Relaxed structures: P-3m1 PdTe2(0001) on Fm-3m Cs2TeCl6(111)

3 cells of PdTe2(0001) on 1 of Cs2TeCl6(111), with [01-10] along [10-1]; the film is strained by +4.5% and +4.5% in the plane and −5.9% along its normal. The learned potential PET-MAD placed the film on the substrate, for up to three pairs of terminations. DFT then relaxed up to 6 Å on each side of the interface, with the rest of the substrate held and the rest of the film rigid, and the same atoms of each slab alone.

The interface (24 Cl, 8 Cs, 9 Pd and 22 Te atoms), relaxed in r2SCAN+rVV10:
63
Lattice="7.3418 0 0 -3.6709 6.3582 0 0 0 50.4" pbc="T T F"
Cl 1.823 1.06 6.898
Cl 5.518 1.053 6.902
Cl 3.67 4.254 6.891
Cs 0.005 4.24 6.971
Te 0.003 0.001 8.334
Cl 0.001 2.074 9.842
Cl -1.871 5.323 9.843
Cl 1.874 5.322 9.842
Cs 3.676 2.125 9.912
Cs 0 0 12.896
Cl 3.671 0.037 12.923
Cl 1.868 3.161 12.923
Cl 5.474 3.161 12.923
Te 3.671 2.119 14.395
Cl 1.868 1.078 15.867
Cl 5.474 1.078 15.867
Cs 0 4.239 15.893
Cl 3.671 4.202 15.867
Cs 3.671 2.119 18.891
Cl 0 2.157 18.917
Cl -1.803 5.28 18.917
Cl 1.803 5.28 18.917
Te 0 4.239 20.389
Cs 0 0 21.888
Cl -1.803 3.198 21.862
Cl 1.803 3.198 21.862
Cl 0 6.321 21.862
Cl 1.817 0.988 24.926
Cl 5.562 1.056 24.922
Cs 0.003 4.23 24.878
Cl 3.633 4.265 24.927
Te 3.669 6.344 26.422
Cl 0.081 2.103 27.841
Cs 3.673 2.103 27.824
Cl -1.886 5.223 27.854
Cl 1.803 5.361 27.857
Te 6.151 2.046 31.278
Te 2.509 4.143 31.276
Te -1.155 6.3 31.276
Pd 3.724 2.041 32.548
Pd 0.052 4.161 32.513
Pd -3.617 6.28 32.505
Te 1.276 2.048 33.794
Te -2.386 4.173 33.791
Te 1.284 6.285 33.794
Te 6.156 2.015 36.128
Te 2.485 4.135 36.128
Te -1.186 6.254 36.128
Pd 3.709 2.017 37.393
Pd 0.038 4.136 37.393
Pd 3.709 6.256 37.393
Te 1.265 2.019 38.658
Te 4.935 4.138 38.658
Te 1.265 6.258 38.658
Te 6.152 2.013 41.003
Te 2.481 4.133 41.003
Te -1.19 6.252 41.003
Pd 3.706 2.014 42.258
Pd 0.035 4.133 42.258
Pd 3.706 6.253 42.258
Te 1.258 2.013 43.508
Te 4.928 4.132 43.508
Te 1.258 6.252 43.508

The strained slab of P-3m1 PdTe2(0001) alone (9 Pd and 18 Te atoms), relaxed in r2SCAN+rVV10:
27
Lattice="7.3418 0 0 -3.6709 6.3582 0 0 0 25.6" pbc="T T F"
Te -1.163 2.051 6.675
Te 2.508 4.17 6.675
Te -1.163 6.29 6.675
Pd 3.731 2.049 7.929
Pd 0.06 4.169 7.929
Pd -3.611 6.288 7.929
Te 1.288 2.056 9.196
Te -2.383 4.176 9.196
Te 1.288 6.295 9.196
Te -1.172 2.036 11.534
Te 2.499 4.155 11.534
Te -1.172 6.274 11.534
Pd 3.723 2.037 12.8
Pd 0.052 4.157 12.8
Pd -3.619 6.276 12.8
Te 1.279 2.039 14.065
Te -2.392 4.159 14.065
Te 1.279 6.278 14.065
Te 6.166 2.034 16.41
Te 2.495 4.153 16.41
Te -1.175 6.272 16.41
Pd 3.72 2.034 17.665
Pd 0.049 4.154 17.665
Pd -3.622 6.273 17.665
Te 1.272 2.033 18.915
Te 4.943 4.153 18.915
Te 1.272 6.272 18.915
